Relaxed structures: F-43m BP(110) on P42/mnm SnO2(110)

3 cells of BP(110) on 2 of SnO2(110), with [1-10] along [001]; the film is strained by +0.1% and −1.0% in the plane and +0.4% along its normal. The learned potential PET-MAD placed the film on the substrate, for up to three pairs of terminations. DFT then relaxed up to 6 Å on each side of the interface, with the rest of the substrate held and the rest of the film rigid, and the same atoms of each slab alone.

The strained slab of F-43m BP(110) alone (42 B and 42 P atoms), relaxed in r2SCAN+rVV10:
84
Lattice="3.2048 0 0 0 13.4405 0 0 0 34.56" pbc="T T F"
P 1.598 0.953 6.679
P 1.599 5.433 6.681
P 1.598 9.913 6.68
B 3.2 0.013 7.161
B 3.201 4.492 7.163
B 3.2 8.973 7.162
B 1.597 1.998 8.428
P 3.2 3.096 8.439
B 1.598 6.479 8.428
P 3.2 7.578 8.439
B 1.598 10.959 8.428
P 3.2 12.058 8.438
P 1.598 0.878 10.04
P 1.597 5.358 10.04
P 1.598 9.839 10.04
B 3.2 4.239 10.06
B 3.2 8.72 10.06
B 3.2 13.199 10.06
B 1.597 1.992 11.654
P 3.199 3.113 11.657
B 1.596 6.473 11.654
P 3.199 7.593 11.657
B 1.597 10.953 11.654
P 3.199 12.073 11.657
P 1.596 0.876 13.261
B 3.198 4.234 13.261
P 1.596 5.356 13.261
B 3.198 8.715 13.261
P 1.596 9.836 13.261
B 3.198 13.195 13.261
B 1.596 1.994 14.868
P 3.199 3.116 14.868
B 1.596 6.474 14.868
P 3.199 7.596 14.868
B 1.596 10.955 14.868
P 3.199 12.076 14.868
P 1.596 0.876 16.474
B 3.198 4.234 16.475
P 1.596 5.356 16.474
B 3.198 8.715 16.475
P 1.596 9.836 16.474
B 3.198 13.195 16.475
B 1.596 1.994 18.081
P 3.199 3.116 18.081
B 1.596 6.474 18.081
P 3.199 7.596 18.081
B 1.596 10.955 18.081
P 3.199 12.076 18.081
P 1.596 0.876 19.688
B 3.198 4.234 19.688
P 1.596 5.356 19.688
B 3.198 8.715 19.688
P 1.596 9.836 19.688
B 3.198 13.195 19.688
B 1.596 1.994 21.295
P 3.199 3.116 21.294
B 1.596 6.474 21.295
P 3.199 7.596 21.294
B 1.596 10.955 21.295
P 3.199 12.076 21.294
P 1.596 0.876 22.901
B 3.198 4.234 22.901
P 1.596 5.356 22.901
B 3.198 8.715 22.901
P 1.596 9.836 22.901
B 3.198 13.195 22.901
B 1.599 1.997 24.497
P 3.202 3.12 24.512
B 1.599 6.477 24.497
P 3.202 7.6 24.512
B 1.599 10.958 24.497
P 3.202 12.081 24.512
P 1.601 0.855 26.113
B 3.203 4.235 26.137
P 1.601 5.335 26.113
B 3.203 8.715 26.137
P 1.601 9.815 26.113
B 3.203 13.195 26.137
B 1.6 2.24 27.398
B 1.6 6.72 27.398
B 1.6 11.201 27.398
P 3.203 3.174 27.87
P 3.203 7.655 27.87
P 3.203 12.135 27.87
